Relaxed surfaces of Sr5O4 (I4/m)

Miller indices refer to the conventional cell with roughly a = 8.4 Å, c = 5.3 Å. A slab's termination, or an adsorbate's site, needn't be the most stable one. Unless it was free, the lattice is the bulk crystal's, which may come from another functional.

A (001) slab (16 O and 20 Sr atoms), relaxed in r2SCAN:
36
Lattice="8.3241 0 0 0 8.3241 0 0 0 23.2519" pbc="T T F"
Sr 0 0 7.636
Sr 3.215 1.537 7.689
Sr 6.787 3.215 7.689
Sr 1.537 5.109 7.689
Sr 5.109 6.787 7.689
O 5.86 0.821 7.87
O 0.821 2.464 7.87
O 7.503 5.86 7.87
O 2.464 7.503 7.87
Sr 5.74 0.911 10.315
O 3.33 1.68 10.257
Sr 0.911 2.584 10.315
O 6.644 3.33 10.257
Sr 4.162 4.162 10.281
O 1.68 4.994 10.257
Sr 7.413 5.74 10.315
O 4.994 6.644 10.257
Sr 2.584 7.413 10.315
Sr 3.251 1.578 12.937
Sr 6.746 3.251 12.937
Sr 1.578 5.073 12.937
Sr 5.073 6.746 12.937
Sr 0 0 12.971
O 5.842 0.832 12.995
O 0.832 2.482 12.995
O 7.492 5.842 12.995
O 2.482 7.492 12.995
O 3.341 1.698 15.382
O 6.626 3.341 15.382
O 1.698 4.983 15.382
O 4.983 6.626 15.382
Sr 5.699 0.947 15.563
Sr 0.947 2.625 15.563
Sr 4.162 4.162 15.616
Sr 7.377 5.699 15.563
Sr 2.625 7.377 15.563

A (310) slab (16 O and 20 Sr atoms), relaxed in r2SCAN:
36
Lattice="5.2346 0 0 2.6173 13.1616 0 0 0 23.5222" pbc="T T F"
Sr 5.235 2.611 7.73
Sr 2.617 5.466 7.748
Sr 2.617 10.487 7.697
O 5.235 5.339 7.923
Sr 5.235 7.954 7.912
Sr 5.235 12.97 7.865
O 2.617 7.937 8.003
O 5.235 10.506 8.003
O 2.617 13.114 7.996
O 5.235 2.638 10.333
Sr 5.235 5.223 10.299
Sr 5.235 0.12 10.398
O 2.617 5.246 10.356
O 5.235 7.908 10.426
O 2.617 0.027 10.455
Sr 2.617 2.685 10.539
Sr 2.617 7.785 10.486
Sr 5.235 10.505 10.462
Sr 5.235 8.009 13.037
Sr 5.235 13.109 12.983
Sr 5.235 2.512 13.124
O 2.617 2.606 13.067
Sr 2.617 5.289 13.06
O 2.617 7.886 13.096
O 5.235 10.548 13.166
Sr 2.617 10.571 13.223
O 2.617 13.156 13.189
O 5.235 2.679 15.526
O 2.617 5.288 15.519
O 5.235 7.857 15.519
Sr 2.617 7.84 15.611
O 2.617 10.455 15.599
Sr 2.617 2.824 15.657
Sr 5.235 0.022 15.792
Sr 5.235 5.307 15.825
Sr 5.235 10.328 15.774

A (100) slab (24 O and 30 Sr atoms), relaxed in r2SCAN:
54
Lattice="8.3241 0 0 0 10.4691 0 0 0 27.8862" pbc="T T F"
Sr 7.918 10.458 7.717
Sr 5.576 2.832 8.635
Sr 5.576 7.66 8.658
O 5.773 10.426 8.685
O 5.41 5.237 8.919
Sr 3.057 5.243 9.208
Sr 3.304 10.465 9.177
O 3.337 2.597 9.547
O 3.335 7.865 9.583
O 0.746 10.461 9.996
Sr 0.936 2.649 10.209
Sr 0.938 7.822 10.233
O 0.921 5.244 10.466
O 6.654 2.637 10.93
Sr 6.797 5.237 10.886
Sr 6.71 10.468 10.944
O 6.66 7.832 10.965
Sr 4.137 2.647 11.854
Sr 4.14 7.822 11.888
O 1.607 2.578 12.645
O 1.629 7.883 12.718
Sr 1.55 5.235 12.808
Sr 1.56 10.467 12.751
Sr 7.392 2.632 13.361
Sr 7.402 7.836 13.388
O 7.473 10.461 13.485
O 7.464 5.24 13.559
O 5.022 2.612 14.327
O 5.013 7.86 14.402
Sr 5.084 0.015 14.498
Sr 5.094 5.219 14.526
Sr 2.612 2.617 15.078
Sr 2.602 7.854 15.135
O 2.555 5.274 15.241
O 2.533 10.438 15.169
Sr 0.022 0.03 15.998
Sr 0.025 5.205 16.032
O 5.826 0.02 16.921
Sr 5.776 7.853 16.942
Sr 5.689 2.615 17
O 5.833 5.215 16.956
O 3.241 2.608 17.42
Sr 3.224 0.03 17.653
Sr 3.226 5.203 17.677
O 3.416 7.86 17.89
O 0.825 5.255 18.339
O 0.827 10.456 18.303
Sr 1.105 2.609 18.678
Sr 0.858 7.856 18.709
O 7.076 2.615 18.968
Sr 6.91 0.192 19.228
O 6.714 7.895 19.202
Sr 6.91 5.02 19.251
Sr 4.568 7.863 20.169

A (101) slab (12 O and 15 Sr atoms), relaxed in r2SCAN:
27
Lattice="6.4417 0 0 1.0634 6.3533 0 0 0 27.7227" pbc="T T F"
Sr 6.574 3.736 7.744
Sr 3.433 1.487 8.55
O 5.54 5.695 8.57
O 1.999 3.992 9.18
Sr 0.106 0.102 9.409
O 5.368 2.427 9.81
Sr 4.134 4.686 10.21
O 2.225 0.777 10.757
Sr 1.077 2.993 11.168
Sr 4.283 1.582 12.114
O 3.219 3.817 12.59
Sr 2.286 6.173 13.025
O 6.438 2.178 13.445
Sr 5.378 4.553 13.861
O 3.255 0.574 14.278
Sr 2.029 2.933 14.698
O 1.096 5.289 15.133
Sr 5.411 1.171 15.608
Sr 3.238 6.113 16.555
O 1.026 1.976 16.965
Sr 6.623 4.42 17.512
O 4.326 0.325 17.913
Sr 3.145 2.65 18.314
O 2.316 5.114 18.543
Sr 6.26 1.265 19.173
O 5.217 3.411 19.153
Sr 4.183 5.37 19.979
